Relaxed structures from a DFT study of a free-standing (100) film of 6 cation layers cut from antipolar orthorhombic (Pbca) ZrO2; indexed on a 10.1 × 5.3 × 5.1 Å cell, with 2 HCl taken up on each face per 27 Å² cell

They can include metastable forms, forms that only their symmetry keeps from distorting, and reference structures, such as a clean host or a free molecule. Many lattices were held, and may come from another functional. Learned potentials proposed many of the starting structures, and made any amorphous part.

A film (4 Cl, 4 H, 24 O and 12 Zr atoms), relaxed in r2SCAN+rVV10:
44
Lattice="5.0853 0 0 0 5.2627 0 0 0 31" pbc="T T F"
Cl 1.673 0.302 6.998
Cl 4.215 2.294 6.998
H 1.568 2.915 7.648
H 4.112 4.942 7.645
O 1.744 3.125 8.578
O 4.287 4.736 8.576
Zr 3.788 2.784 9.318
Zr 1.245 5.08 9.318
O 2.562 1.209 10.244
O 0.019 1.391 10.244
O 0.006 3.903 10.699
O 2.549 3.96 10.7
Zr 3.84 0.156 11.63
Zr 1.297 2.446 11.629
O 0.669 0.64 12.575
O 3.212 1.96 12.575
O 0.663 3.271 13.389
O 3.205 4.591 13.388
Zr 3.834 2.793 14.337
Zr 1.291 5.071 14.337
O 5.076 1.24 15.272
O 2.534 1.359 15.272
O 2.557 3.872 15.727
O 0.014 3.99 15.727
Zr 3.799 0.161 16.662
Zr 1.257 2.439 16.662
O 1.885 0.64 17.611
O 4.428 1.959 17.611
O 1.879 3.271 18.423
O 4.421 4.59 18.424
Zr 3.793 2.786 19.369
Zr 1.25 5.076 19.369
O 2.541 1.271 20.299
O 5.083 1.327 20.299
O 5.071 3.839 20.755
O 2.528 4.021 20.755
Zr 3.844 0.151 21.68
Zr 1.302 2.448 21.681
O 0.803 0.492 22.421
O 3.345 2.103 22.424
H 0.98 0.282 23.35
H 3.521 2.309 23.354
Cl 0.873 2.931 24.002
Cl 3.416 4.923 24
